Relaxed structures: amorphous SiO2/HfO2 with an oxide layer of 75% Mg and 25% Al

Each slab has the added oxide between SiO2 below and HfO2 above. Learned potentials melted, quenched and relaxed it. DFT then relaxed only its middle, for up to 12 steps.

A slab (Al2Hf24Mg6O105Si24), relaxed in r2SCAN:
161
Lattice="10.5 0 0 0 10.5 0 0 0 28" pbc="T T F"
O 8.869 8.301 5.186
O 10.175 5.834 5.307
O 0.759 0.532 5.443
O 6.502 7.397 5.433
O 6.655 10.052 5.436
O 0.396 3.266 5.489
O 6.299 2.237 5.572
O 8.28 4 5.588
O 0.887 8.255 5.748
Si 7.415 8.677 5.83
Si 10.03 7.358 5.874
Si 9.808 4.388 5.982
O 5.803 4.938 5.985
Si 6.811 3.659 6.179
Si 0.844 1.93 6.294
Si 6.358 0.833 6.417
Si 0.954 9.727 6.429
Si 6.037 6.415 6.628
O 2.39 1.992 6.857
O 4.859 0.7 7.133
O 2.43 9.941 7.097
O 7.738 0.859 7.316
O 4.779 7.23 7.27
O 9.678 7.114 7.437
O 10.222 1.77 7.494
O 7.6 8.695 7.473
O 10.159 9.803 7.451
Si 3.263 0.778 7.568
O 9.866 4.404 7.596
O 6.827 3.411 7.776
O 7.197 6.24 7.787
Si 9.21 0.554 7.963
Si 8.287 7.394 8.205
O 2.878 5.903 8.338
O 4.265 3.652 8.595
Si 3.914 7.117 8.613
Si 5.858 3.557 9.049
O 1.491 3.717 8.958
Si 0.065 4.568 9.039
Si 2.933 4.459 9.109
O 3.449 0.761 9.166
O 9.291 0.522 9.602
O 0.558 6.007 9.644
O 2.749 7.813 9.597
O 5.169 7.131 9.661
O 5.825 2.11 9.768
O 7.988 7.234 9.782
O 9.328 4.013 9.941
O 6.308 4.873 9.87
Si 6.536 6.465 10.214
Si 4.489 1.311 10.302
Si 1.835 6.69 10.47
O 2.839 5.097 10.696
O 3.564 2.378 11.068
O 5.152 0.113 11.177
Si 9.33 0.625 11.239
Si 8.809 3.646 11.416
O 7.886 0.083 11.667
O 7.248 3.412 11.705
O 9.519 2.194 11.756
O 6.618 6.691 11.787
O 1.438 7.219 11.874
O 0.093 0.018 12.083
Si 6.376 0.026 12.277
Hf 3.07 3.689 12.429
O 9.519 4.572 12.504
O 4.23 7.426 12.792
O 1.684 2.077 12.929
Si 5.786 7.499 12.94
O 4.901 3.721 13.014
O 6.299 9.086 12.998
Si 6.397 3.056 13.069
O 6.228 1.403 13.169
Mg 2.512 8.14 13.176
Si 1.014 0.596 13.361
Hf 0.084 3.342 13.659
O 1.655 4.564 13.655
O 2.028 9.986 13.873
O 6.319 6.614 14.248
O 7.215 3.587 14.329
O 10.452 1.263 14.516
Mg 8.141 5.714 14.891
Mg 0.884 6.165 14.973
O 9.777 4.279 15.138
O 2.219 7.597 15.064
O 9.621 7.121 15.161
O 4.931 8.723 15.61
Al 5.532 7.063 15.733
Mg 6.505 2.739 15.925
Hf 2.76 9.187 16.127
O 3.107 0.66 16.346
O 4.905 3.706 16.282
Al 9.48 8.391 16.333
O 8.349 9.841 16.432
O 7.127 7.515 16.54
O 0.485 9.605 16.514
Hf 9.848 0.816 16.595
O 6.028 0.942 16.761
O 8.329 2.324 16.904
O 7.924 5.119 16.891
O 0.818 5.352 16.854
O 4.51 6.372 17.006
Hf 9.681 4.112 17.113
Hf 6.277 9.406 17.066
O 0.328 2.439 17.339
O 4.208 9.342 17.81
Hf 4.108 1.045 17.974
Hf 4.504 4.292 18
O 9.674 7.717 18.016
O 2.09 8.069 18.035
Hf 7.655 6.545 18.324
O 3.168 2.811 18.367
Hf 0.898 6.463 18.424
Hf 7.322 1.59 18.537
O 5.893 2.825 18.641
Hf 4.2 7.468 18.648
Mg 0.748 9.545 18.585
O 9.627 0.347 18.721
O 6.176 8.02 18.692
Mg 1.456 2.072 18.835
O 9.621 5.238 18.929
O 6.154 0.06 18.976
O 2.353 0.271 18.974
O 6.024 5.454 18.982
O 2.76 5.63 18.954
O 0.813 1.443 20.58
O 4.317 1.438 20.579
O 7.821 1.442 20.583
O 0.817 6.693 20.592
O 4.319 6.688 20.588
O 7.824 6.691 20.587
O 0.82 4.166 20.787
O 4.316 4.162 20.777
O 7.822 4.165 20.782
O 0.821 9.413 20.779
O 4.322 9.411 20.774
O 7.825 9.414 20.777
Hf 2.571 0.028 21.059
Hf 6.073 0.029 21.063
Hf 9.572 0.032 21.066
Hf 2.57 5.28 21.075
Hf 6.069 5.279 21.069
Hf 9.571 5.282 21.076
Hf 0.818 2.69 22.17
Hf 4.317 2.691 22.165
Hf 7.819 2.693 22.169
Hf 0.822 7.947 22.174
Hf 4.323 7.945 22.169
Hf 7.824 7.945 22.17
O 2.567 1.397 22.53
O 6.068 1.398 22.535
O 9.569 1.4 22.54
O 6.074 6.649 22.54
O 2.571 6.652 22.546
O 9.571 6.652 22.55
O 2.571 3.839 22.602
O 6.066 3.839 22.592
O 9.568 3.842 22.602
O 2.574 9.094 22.593
O 6.072 9.091 22.591
O 9.572 9.096 22.597

A slab (Al2Hf24Mg6O105Si24), relaxed in r2SCAN:
161
Lattice="10.5 0 0 0 10.5 0 0 0 28" pbc="T T F"
O 4.819 0.511 5.204
O 2.461 5.691 5.368
O 5.513 8.206 5.356
O 10.147 10.12 5.444
O 2.208 0.648 5.532
O 5.112 5.533 5.545
O 7.657 6.452 5.509
O 1.726 8.403 5.471
O 7.354 10.024 5.472
O 3.628 3.132 5.558
O 10.402 6.494 5.738
Si 5.764 9.775 5.8
Si 3.611 1.467 5.881
Si 6.106 6.777 5.948
Si 3.704 4.766 5.971
Si 1.471 6.856 6.006
Si 1.202 9.896 5.951
Si 8.765 9.824 6.289
Si 8.962 6.721 6.48
O 8.879 8.307 6.885
O 5.441 9.821 7.407
O 8.666 0.412 7.479
O 3.866 1.414 7.481
O 8.414 3.063 7.626
O 3.632 4.993 7.591
O 1.766 6.825 7.615
O 6.324 6.992 7.554
O 1.096 9.805 7.555
O 8.94 5.704 7.76
Si 5.03 0.634 8.298
O 6.371 1.542 8.348
Si 7.987 1.631 8.275
Si 3.048 6.274 8.436
Si 8.961 4.293 8.556
O 4.09 7.516 8.634
O 0.04 3.918 8.917
Si 5.643 7.067 8.999
Si 0.892 10.254 9.148
O 0.776 1.385 9.281
O 8.482 1.476 9.808
O 5.638 5.629 9.786
O 2.523 5.759 9.843
O 9.983 9.764 9.815
O 4.582 0.707 9.875
O 8.054 4.553 9.903
O 6.547 8.019 9.901
Si 0.581 2.842 10.002
O 5.749 3.042 10.09
O 2.028 9.609 10.139
O 2.083 3.168 10.489
Si 6.478 4.42 10.47
Si 9.023 0.233 10.738
Si 5.054 1.858 10.954
O 10.12 3.258 11.242
O 7.806 9.793 11.197
Si 2.128 6.216 11.334
Si 7.247 8.29 11.354
O 0.548 6.416 11.5
Mg 9.365 5.288 11.602
O 3.01 7.564 11.662
Si 2.485 9.162 11.664
O 8.414 7.267 11.823
O 9.701 0.836 12.042
O 4.077 2.747 11.951
Si 2.601 3.423 11.988
O 6.637 4.379 12.05
O 5.931 1.192 12.159
O 3.696 10.037 12.221
O 2.739 5.023 12.301
O 5.957 8.484 12.365
Mg 10.244 7.856 12.636
O 1.28 9.113 12.754
Al 5.31 10.13 12.828
O 1.652 2.725 13.097
Hf 9.765 2.525 13.161
O 9.704 4.575 13.398
Mg 4.976 7.13 13.577
Hf 6.094 3.18 13.687
O 7.902 2.462 14.01
O 5.955 5.115 14.407
O 0.424 7.256 14.429
O 5.573 10.018 14.574
O 4.593 2.334 14.663
O 6.67 7.558 14.695
O 10.375 1.429 14.811
O 8.205 9.894 14.811
O 2.462 0.167 14.892
O 3.647 7.775 14.866
Hf 1.946 8.745 14.877
Hf 1.792 2.05 15.039
Hf 10.268 5.494 15.138
Si 6.86 9.163 15.212
Si 6.819 6.053 15.441
O 8.345 5.663 15.631
O 0.714 3.755 15.654
Hf 8.652 1.114 15.995
Hf 4.651 1.023 16.294
O 6.673 1.506 16.387
O 2.796 2.078 16.725
O 5.894 6.184 16.744
Mg 4.718 7.997 16.711
O 1.314 8.662 16.802
O 6.506 9.014 16.774
O 0.365 5.871 17.096
O 3.926 9.793 17.158
O 8.796 2.744 17.365
O 8.851 0.011 17.507
Mg 10.423 3.883 17.629
Al 0.204 7.516 17.699
O 4.901 1.964 18.066
O 9.115 7.901 18.068
O 3.799 7.202 18.255
Hf 7.027 2.247 18.383
O 3.852 4.456 18.492
Hf 7.708 9.118 18.532
Hf 2.569 9.213 18.513
Hf 3.028 2.6 18.663
Mg 2.335 5.759 18.675
Hf 5.367 5.807 18.66
O 1.366 3.862 18.947
O 1.944 0.538 18.965
O 6.514 4.093 19.019
O 6.763 0.43 19.131
O 6.447 7.522 19.11
O 1.325 7.557 19.064
O 2.693 2.254 20.692
O 7.945 2.254 20.71
O 2.688 5.753 20.691
O 7.94 5.758 20.709
O 2.694 9.267 20.693
O 7.949 9.264 20.71
O 0.163 2.254 20.896
O 5.419 2.256 20.902
O 0.16 5.753 20.892
O 5.415 5.758 20.896
O 0.166 9.256 20.897
O 5.42 9.259 20.901
Hf 1.28 0.506 21.178
Hf 6.535 0.507 21.195
Hf 1.276 4.004 21.175
Hf 6.53 4.007 21.192
Hf 1.275 7.505 21.174
Hf 6.53 7.507 21.193
Hf 3.94 2.256 22.282
Hf 9.197 2.252 22.292
Hf 3.938 5.756 22.28
Hf 9.194 5.752 22.291
Hf 3.942 9.259 22.281
Hf 9.199 9.254 22.293
O 2.646 4.007 22.649
O 2.646 7.508 22.643
O 2.649 0.511 22.653
O 5.089 0.506 22.715
O 7.903 0.506 22.671
O 10.346 0.503 22.713
O 5.085 4.009 22.71
O 7.899 4.005 22.666
O 10.342 4.003 22.71
O 5.085 7.506 22.711
O 7.9 7.507 22.666
O 10.342 7.5 22.708

A slab (Al2Hf24Mg6O105Si24), relaxed in r2SCAN:
161
Lattice="10.5 0 0 0 10.5 0 0 0 28" pbc="T T F"
O 3.032 5.545 5.223
O 3.666 2.724 5.299
O 1.016 7.548 5.257
O 10.329 9.98 5.448
O 8.821 7.913 5.524
O 6.169 8.656 5.648
O 4.324 0.111 5.684
O 1.853 0.997 5.831
O 9.912 2.078 5.944
O 6.963 6.157 5.888
Si 2.386 6.914 5.905
O 3.54 8.05 5.885
Si 10.304 8.427 5.926
Si 3.625 4.202 5.989
Si 3.38 1.358 6.151
Si 7.364 7.682 6.191
Si 4.714 9.126 6.229
Si 0.332 0.782 6.266
O 7.902 3.769 6.376
O 5.187 4.408 6.356
O 10.488 4.592 6.668
Si 6.7 4.818 6.734
Si 9.413 3.357 6.811
O 2.556 3.998 7.212
O 1.871 6.428 7.388
Si 1.29 4.928 7.624
O 10.494 8.426 7.556
O 3.558 1.579 7.758
O 7.48 7.823 7.791
O 4.841 9.188 7.83
O 0.295 0.471 7.87
O 6.757 5.049 8.345
O 9.469 2.91 8.372
Si 10.331 9.633 8.645
O 4.723 3.605 8.972
O 0.809 4.627 9.143
Si 3.983 2.128 9.179
O 8.793 9.643 9.199
Si 7.624 8.447 9.272
Si 6.256 3.912 9.414
Si 4.891 9.67 9.381
O 7.065 2.587 9.567
O 4.752 0.759 9.704
Si 10.039 3.761 9.691
O 6.401 9.294 9.844
O 0.741 9.616 10.005
Mg 8.461 1.49 10.148
O 2.645 2.382 10.059
O 3.851 8.709 10.133
O 9.002 4.869 10.31
O 7.888 7.206 10.269
O 10.15 2.571 10.73
O 6.356 4.891 10.764
Si 7.782 5.725 10.901
O 3.783 6.219 11.294
Si 3.604 7.772 11.469
Si 1.48 9.72 11.468
O 2.613 0.376 11.646
Si 2.858 2.007 11.641
O 2.058 8.267 11.877
O 8.563 1.001 11.978
O 4.252 2.647 12.037
Mg 4.421 4.592 12.072
Mg 10.296 1.768 12.541
O 7.802 5.92 12.526
O 1.673 2.62 12.618
O 4.549 8.355 12.649
O 0.43 10.152 12.668
O 7.751 9.048 12.754
Si 7.858 0.084 13.087
Mg 6.328 7.962 13.309
O 6.437 0.87 13.441
O 6.51 3.709 13.478
Si 7.148 5.168 13.825
O 3.358 4.734 13.86
O 0.385 5.528 14.134
Hf 1.543 3.915 14.187
O 5.845 6.068 14.186
Si 6.245 2.246 14.269
O 8.939 0.197 14.39
Mg 3.933 8.966 14.363
O 10.373 2.644 14.538
Hf 0.202 9.431 14.538
O 8.307 5.382 14.946
Al 4.27 5.708 14.985
O 5.842 8.785 14.996
O 4.805 2.236 15.061
O 2.062 9.318 15.103
Si 9.807 6.013 15.222
O 7.455 2.318 15.311
O 9.822 7.7 15.327
O 3.479 7.198 15.382
Hf 9.232 1.702 15.878
O 2.082 3.612 16.109
O 10.392 10.459 16.325
O 4.527 4.744 16.519
O 10.176 5.417 16.693
Hf 3.997 2.74 16.758
O 4.254 9.819 16.836
Hf 2.864 8.282 16.948
Hf 6.088 8.804 16.868
O 7.743 10.119 17.013
O 7.62 7.375 17.166
Hf 9.288 8.688 17.365
O 0.363 2.171 17.6
O 8.371 2.311 17.649
O 0.9 8.663 17.576
O 4.814 7.446 17.721
O 2.853 1.382 17.763
Hf 0.912 4.022 17.794
O 5.406 1.763 17.982
O 2.445 6.602 18.08
Hf 1.016 0.326 18.18
Hf 4.307 5.681 18.334
Al 4.242 0.292 18.445
Hf 7.296 1.004 18.442
Hf 8.177 5.762 18.365
O 2.742 4.156 18.742
O 6.262 4.972 18.768
O 9.477 7.269 18.797
O 5.901 9.873 18.845
O 9.664 4.478 18.891
O 2.73 9.703 18.876
O 9.632 10.067 18.86
Mg 0.886 7.223 19.012
O 7.881 0.549 20.469
O 0.871 0.553 20.465
O 4.378 0.555 20.46
O 0.867 5.801 20.465
O 4.376 5.8 20.461
O 7.873 5.799 20.465
O 4.379 8.53 20.645
O 0.871 3.276 20.654
O 4.374 3.279 20.654
O 7.872 3.272 20.654
O 0.875 8.528 20.657
O 7.881 8.525 20.657
Hf 2.622 4.396 20.947
Hf 6.125 4.396 20.948
Hf 9.62 4.395 20.947
Hf 2.628 9.648 20.943
Hf 6.132 9.648 20.943
Hf 9.628 9.648 20.954
Hf 0.873 1.812 22.046
Hf 4.375 1.813 22.044
Hf 7.874 1.811 22.05
Hf 0.872 7.062 22.046
Hf 4.375 7.065 22.038
Hf 7.874 7.06 22.047
O 2.63 0.524 22.411
O 6.126 0.524 22.413
O 9.629 0.523 22.426
O 2.623 5.776 22.411
O 6.125 5.774 22.417
O 9.622 5.771 22.417
O 2.623 2.964 22.474
O 6.123 2.965 22.478
O 9.622 2.963 22.474
O 2.629 8.215 22.468
O 6.123 8.216 22.469
O 9.625 8.213 22.482

A slab (Al2Hf24Mg6O105Si24), relaxed in r2SCAN:
161
Lattice="10.5 0 0 0 10.5 0 0 0 28" pbc="T T F"
O 9.397 2.346 5.303
O 0.727 4.237 5.336
O 8.346 4.826 5.31
Si 9.644 3.925 5.704
O 1.41 1.772 5.772
O 10.32 10.194 5.793
O 6.551 6.678 5.916
O 3.377 3.662 5.98
Si 10.37 1.303 6.089
Si 1.814 3.294 6.183
O 2.364 9.515 6.297
Si 7.235 5.285 6.426
O 4.699 8.564 6.521
O 6.019 4.172 6.571
Si 0.819 9.331 6.748
O 4.219 6.012 6.841
Si 5.361 7.169 6.908
Si 4.443 4.417 6.964
O 0.429 7.787 7.077
O 9.6 4.135 7.291
Si 3.451 9.07 7.426
O 9.992 1.498 7.67
O 1.483 3.366 7.781
O 7.773 5.666 7.936
O 0.869 9.965 8.248
O 2.749 7.837 8.263
Si 0.24 4.218 8.41
Si 1.226 7.245 8.425
O 5.928 7.349 8.436
O 4.053 10.207 8.428
O 4.112 3.984 8.488
O 0.948 5.666 8.521
Si 10.428 0.563 8.923
Si 7.274 6.71 9.056
O 6.561 10.03 9.215
O 8.266 7.957 9.273
O 5.067 1.743 9.469
O 9.131 10.399 9.534
Si 5.105 0.117 9.615
Si 4.258 3.076 9.78
O 10.02 3.902 9.759
O 0.638 7.684 9.89
Si 7.913 9.422 9.883
O 0.729 1.335 10.096
O 2.804 2.868 10.473
O 7.032 5.979 10.486
O 5.088 3.832 10.945
Si 1.576 2.135 11.204
O 8.611 2.177 11.175
Si 9.527 3.419 11.2
O 4.809 10.297 11.178
Si 1.02 7.837 11.453
O 2.659 7.792 11.461
O 7.828 9.407 11.476
O 0.575 3.268 11.926
O 8.814 4.675 11.942
Si 7.505 5.614 11.983
O 0.521 9.264 11.959
Mg 8.533 0.608 12.177
O 2.227 1.113 12.296
Si 4.766 4.448 12.384
O 3.671 5.616 12.379
Mg 4.287 1.081 12.534
O 0.364 6.734 12.531
Si 3.712 7.259 12.545
O 5.234 7.722 12.578
Mg 6.241 9.396 12.569
O 6.235 4.986 12.868
O 7.88 6.863 12.938
O 6.743 0.798 13.074
Al 1.062 10.449 13.062
O 10.142 0.94 13.313
O 4.074 3.251 13.291
Mg 0.759 4.814 13.575
Al 9.483 6.976 13.698
O 3.107 7.635 14.003
Mg 6.218 6.985 14.237
O 4.625 1.116 14.495
O 9.536 5.429 14.534
O 1.665 9.996 14.601
O 6.737 8.842 14.703
Si 4.236 2.631 14.844
O 0.843 3.251 14.84
O 9.366 8.278 14.833
Hf 6.842 1.48 14.892
O 8.374 2.857 14.976
O 2.098 5.523 15.023
Hf 10.069 1.719 15.132
O 5.663 3.298 15.318
O 4.777 6.106 15.337
Si 3.227 6.662 15.296
O 8.478 0.206 15.351
Si 8.14 9.092 15.508
O 3.2 2.848 16.032
Hf 8.795 4.589 16.222
Hf 1.577 4.167 16.544
O 7.133 5.956 16.529
Hf 1.79 9.695 16.484
O 2.905 7.715 16.554
O 0.447 0.731 16.669
O 6.422 0.87 16.756
Hf 5.455 4.617 16.941
O 3.43 0.173 17.048
O 10.009 3.095 17.016
O 0.015 5.539 16.98
O 7.893 8.623 17.082
O 3.428 5.202 17.269
Mg 5.219 9.974 17.341
O 7.341 3.645 17.472
O 0.524 8.633 17.618
O 5.192 8.22 18.085
O 4.995 3.079 18.193
Hf 6.999 7.225 18.203
Hf 3.418 1.787 18.323
O 1.791 3.065 18.266
Hf 0.101 1.744 18.41
Hf 6.833 1.94 18.394
Hf 3.633 6.871 18.357
Hf 0.034 6.972 18.387
O 8.7 1.085 18.836
O 5.422 5.835 18.76
O 8.679 6.271 18.887
O 1.727 0.617 18.957
O 5.207 0.672 18.963
O 1.77 6.233 18.962
O 3.489 1.958 20.526
O 6.989 1.96 20.527
O 10.483 1.962 20.529
O 3.488 7.21 20.538
O 6.99 7.212 20.54
O 10.481 7.214 20.541
O 3.491 4.685 20.73
O 6.992 4.685 20.732
O 10.491 4.687 20.734
O 3.49 9.932 20.724
O 6.991 9.932 20.727
O 10.49 9.934 20.727
Hf 1.74 0.548 21.01
Hf 5.242 0.547 21.01
Hf 8.74 0.55 21.012
Hf 1.741 5.8 21.024
Hf 5.243 5.799 21.023
Hf 8.74 5.803 21.027
Hf 3.491 3.21 22.113
Hf 6.992 3.209 22.115
Hf 10.491 3.211 22.116
Hf 3.49 8.465 22.119
Hf 6.991 8.465 22.121
Hf 10.489 8.467 22.122
O 1.74 1.917 22.48
O 5.24 1.916 22.482
O 8.739 1.917 22.487
O 1.744 4.357 22.546
O 5.241 4.356 22.545
O 8.742 4.358 22.548
O 1.738 7.171 22.494
O 5.239 7.17 22.495
O 8.738 7.171 22.502
O 1.742 9.612 22.541
O 5.239 9.612 22.541
O 8.741 9.614 22.544

A slab (Al2Hf24Mg6O105Si24), relaxed in r2SCAN:
161
Lattice="10.5 0 0 0 10.5 0 0 0 28" pbc="T T F"
O 6.332 1.3 5.139
O 9.19 0.723 5.16
O 3.861 0.31 5.302
O 1.359 10.039 5.385
O 3.289 8.157 5.566
O 3.444 5.372 5.718
Si 7.74 1.018 5.913
Si 2.856 9.693 5.948
Si 10.483 0.13 6.031
Si 4.929 1.329 5.992
O 4.402 2.863 6.073
Si 3.821 6.833 6.345
O 5.456 6.79 6.362
O 7.414 4.981 6.632
O 1.947 3.514 6.718
Si 3.469 4.04 6.668
O 8.003 7.577 6.728
O 7.447 10.14 6.695
O 0.426 1.409 6.901
O 7.867 2.301 6.9
O 9.841 3.925 6.866
O 9.927 9.384 6.904
Si 6.879 6.454 7.057
Si 0.567 2.962 7.292
Si 8.284 3.799 7.327
Si 8.409 9.022 7.333
O 5.157 0.792 7.526
O 3.045 9.826 7.578
O 3.082 6.84 7.823
O 3.98 4.497 8.173
O 5.314 8.679 8.346
Si 4.472 10.071 8.352
O 6.716 6.516 8.676
O 0.556 2.949 8.91
O 8.104 3.951 8.919
O 8.279 9.181 8.925
Si 3.398 5.796 8.978
Si 5.69 7.543 9.471
O 5.749 3.356 9.627
O 1.99 5.45 9.62
Si 6.91 4.403 9.882
O 4.468 6.574 9.95
O 3.912 10.272 9.911
O 3.259 2.557 9.957
Si 1.617 2.471 10.135
O 1.481 0.874 10.486
Si 7.872 9.127 10.477
O 6.485 8.252 10.65
Si 4.664 2.853 10.773
O 7.638 0.142 10.963
Si 1.246 5.257 11.031
O 10.269 5.903 11.002
O 6.884 5.299 11.12
Si 2.717 10.396 11.095
O 9.051 8.311 11.184
O 1.283 3.639 11.29
O 5.467 1.596 11.42
O 2.224 8.822 11.427
O 4.371 4.05 11.79
Si 9.524 6.997 11.989
Si 6.652 0.742 12.141
O 2.167 6.135 12.086
O 3.091 0.528 12.507
Si 1.875 7.715 12.561
Mg 5.609 5.507 12.685
O 6.134 9.88 12.841
O 8.441 6.376 12.918
O 0.268 7.598 12.902
O 7.519 1.705 13.106
Mg 3.157 3.811 13.309
O 5.11 7.523 13.707
O 1.788 2.679 14.047
Al 2.909 1.298 14.11
O 6.708 4.749 14.111
O 2.371 7.885 14.084
Si 6.028 8.828 14.072
O 4.378 2.315 14.227
O 4.208 5.076 14.313
O 7.411 8.087 14.577
Si 8.103 1.641 14.66
O 10.072 5.464 14.803
O 9.577 2.284 14.873
Hf 8.119 5.944 14.882
O 8.419 0.123 15.014
Mg 0.428 3.668 15.074
O 10.304 9.098 15.113
Hf 0.536 7.221 15.242
O 2.219 0.198 15.336
Mg 0.116 0.542 15.258
Hf 5.526 3.527 15.258
Hf 3.825 6.78 15.257
O 5.52 9.731 15.305
O 6.95 2.205 15.631
Al 8.579 8.991 15.623
O 2.067 5.949 15.763
O 8.976 7.301 16.377
O 7.695 4.683 16.478
O 4.389 3.329 16.935
O 1.092 3.588 16.933
O 3.975 8.44 16.892
O 4.533 5.976 16.95
O 1.167 8.076 17.012
Mg 2.798 4.63 17.227
O 7.632 9.289 17.154
Hf 2.275 9.836 17.167
Hf 5.64 9.847 17.292
O 0.761 0.669 17.581
O 3.827 0.477 17.811
O 6.233 0.977 18.25
Hf 0.835 2.441 18.429
Hf 7.905 4.72 18.368
Hf 8.069 7.754 18.413
Hf 4.603 2.221 18.531
Hf 4.223 7.179 18.539
O 9.508 6.014 18.63
O 6.718 6.245 18.57
O 2.508 6.002 18.688
Hf 0.798 7.086 18.706
Mg 7.811 1.794 18.832
O 9.411 3.079 18.907
O 5.918 8.613 18.947
O 2.698 3.076 19.047
O 6.379 3.395 19.053
O 2.599 8.6 19.079
O 9.768 8.58 19.118
O 0.911 2.109 20.706
O 4.407 2.11 20.708
O 7.91 2.109 20.708
O 0.911 7.36 20.711
O 4.408 7.359 20.712
O 7.907 7.361 20.712
O 0.908 4.631 20.899
O 4.409 4.631 20.904
O 7.91 4.631 20.902
O 0.909 9.881 20.902
O 4.412 9.883 20.901
O 7.908 9.881 20.905
Hf 2.658 3.513 21.192
Hf 6.159 3.514 21.192
Hf 9.659 3.513 21.192
Hf 2.66 8.764 21.195
Hf 6.158 8.762 21.198
Hf 9.659 8.763 21.196
Hf 0.91 0.848 22.288
Hf 4.41 0.848 22.289
Hf 7.91 0.847 22.291
Hf 0.909 6.097 22.29
Hf 4.408 6.097 22.293
Hf 7.909 6.097 22.291
O 2.658 2.137 22.665
O 6.16 2.131 22.659
O 9.659 2.133 22.661
O 2.656 4.946 22.719
O 6.16 4.942 22.721
O 9.659 4.944 22.719
O 2.659 7.388 22.667
O 6.156 7.383 22.667
O 9.659 7.384 22.665
O 2.66 10.197 22.718
O 6.158 10.191 22.726
O 9.66 10.194 22.722

A slab (Al2Hf24Mg6O105Si24), relaxed in r2SCAN:
161
Lattice="10.5 0 0 0 10.5 0 0 0 28" pbc="T T F"
O 3.067 4.83 5.258
O 4.667 7.1 5.326
O 5.625 4.54 5.378
O 2.52 8.545 5.453
O 5.421 1.825 5.638
O 1.335 2.779 5.667
O 0.708 10.421 5.71
Si 4.436 5.567 5.772
O 0.04 7.7 5.787
O 4.965 9.688 5.77
O 9.241 5.176 5.898
O 7.597 3.036 6.137
Si 4.02 8.399 6.062
O 3.071 0.876 6.159
Si 5.995 3.208 6.242
Si 1.106 8.886 6.17
Si 1.522 1.25 6.273
Si 2.011 4.146 6.3
Si 4.64 0.647 6.404
Si 10.241 6.297 6.566
O 1.077 5.396 6.754
Si 8.636 4.002 6.867
O 4.352 5.691 7.393
O 9.753 3.099 7.609
O 2.792 3.655 7.653
O 3.855 8.33 7.692
O 1.115 1.322 7.818
O 5.402 3.393 7.767
O 1.316 8.785 7.797
O 5.012 0.699 7.988
O 7.817 4.798 8.024
O 9.558 6.74 7.985
Si 4.153 4.334 8.252
Si 10.461 2.067 8.626
Si 2.661 8.774 8.714
Si 8.626 5.834 8.953
O 9.357 1.032 9.153
O 3.144 10.145 9.439
Si 4.593 0.369 9.51
O 4.1 4.57 9.794
O 7.56 6.673 9.824
O 0.544 2.831 9.966
O 9.674 5.189 10.016
O 2.422 7.753 9.955
O 5.854 10.04 10.142
Mg 8.075 0.951 10.512
O 4.421 1.635 10.527
Si 4.353 4.951 11.324
O 4.658 8.196 11.256
O 5.875 5.462 11.444
Si 7.128 6.428 11.369
Si 3.184 7.611 11.389
Si 10.428 2.736 11.459
O 8.841 2.456 11.578
Si 9.903 5.491 11.579
Si 5.949 9.247 11.63
O 3.279 6.039 11.765
O 0.309 6.759 11.918
O 7.491 10.26 11.935
O 6.995 7.913 12.001
Si 4.586 2.112 12.081
O 4.12 3.647 12.197
O 8.381 5.719 12.173
O 0.884 1.726 12.292
O 0.079 4.191 12.279
O 6.112 1.967 12.577
O 2.33 8.189 12.672
Mg 8.581 8.892 12.915
O 5.237 9.932 12.934
O 3.485 1.409 13.082
Mg 7.667 3.193 13.062
Si 0.963 7.438 13.278
Si 1.903 1.667 13.538
Al 6.795 0.553 13.582
O 10.359 8.574 13.639
O 6.513 4.544 14.008
O 1.796 0.239 14.276
O 8.099 1.687 14.379
O 7.621 9.57 14.363
O 1.125 6.337 14.468
O 1.645 2.813 14.625
Hf 3.75 9.934 14.6
Mg 0.349 4.453 14.876
O 5.5 0.57 15.095
O 8.846 4.098 15.087
Mg 0.509 9.627 15.162
Si 7.278 4.458 15.359
O 5.064 8.525 15.413
O 2.383 8.566 15.463
Al 6.529 9.632 15.64
Hf 8.77 2.048 16.249
O 6.823 3.219 16.388
O 3.357 0.438 16.507
O 10.465 0.582 16.516
O 7.119 5.736 16.475
O 0.144 3.155 16.571
O 10.36 8.391 16.606
O 7.38 0.455 16.722
O 3.544 3.123 16.679
O 10.449 5.836 16.737
O 3.55 6.098 16.707
Hf 1.689 7.136 16.696
Mg 5.214 1.897 16.819
Hf 1.856 2.052 16.832
Hf 5.301 7.107 16.893
O 7.141 8.34 16.852
Hf 8.846 7.178 17.215
O 8.706 3.331 18.129
O 1.874 8.657 18.135
Hf 0.01 4.432 18.235
Hf 3.532 4.503 18.188
O 4.923 8.525 18.169
Hf 0.045 9.863 18.215
Hf 6.942 4.347 18.319
Hf 3.504 9.924 18.269
O 1.787 3.367 18.438
Hf 7.213 9.885 18.366
O 5.272 3.366 18.513
O 5.337 0.555 18.632
O 1.75 0.712 18.629
O 1.77 5.898 18.611
O 5.432 5.915 18.615
O 8.896 8.574 18.637
O 8.749 5.861 18.721
O 8.859 0.589 18.766
O 0.057 4.758 20.362
O 3.554 4.756 20.363
O 7.054 4.758 20.361
O 0.056 10.008 20.36
O 3.554 10.007 20.361
O 7.056 10.008 20.359
O 0.057 2.035 20.555
O 3.556 2.034 20.556
O 7.055 2.034 20.554
O 0.056 7.285 20.555
O 3.556 7.283 20.558
O 7.057 7.284 20.554
Hf 1.805 0.922 20.845
Hf 5.305 0.921 20.844
Hf 8.806 0.922 20.843
Hf 1.805 6.171 20.847
Hf 5.306 6.17 20.846
Hf 8.806 6.171 20.846
Hf 0.057 3.506 21.944
Hf 3.556 3.506 21.946
Hf 7.056 3.506 21.945
Hf 0.056 8.758 21.945
Hf 3.557 8.757 21.946
Hf 7.056 8.757 21.942
O 1.803 4.801 22.322
O 5.305 4.802 22.321
O 8.806 4.8 22.318
O 1.804 10.052 22.319
O 5.306 10.052 22.318
O 8.804 10.051 22.316
O 1.807 2.359 22.369
O 5.306 2.361 22.369
O 8.805 2.359 22.368
O 1.806 7.61 22.371
O 5.307 7.612 22.368
O 8.806 7.61 22.37
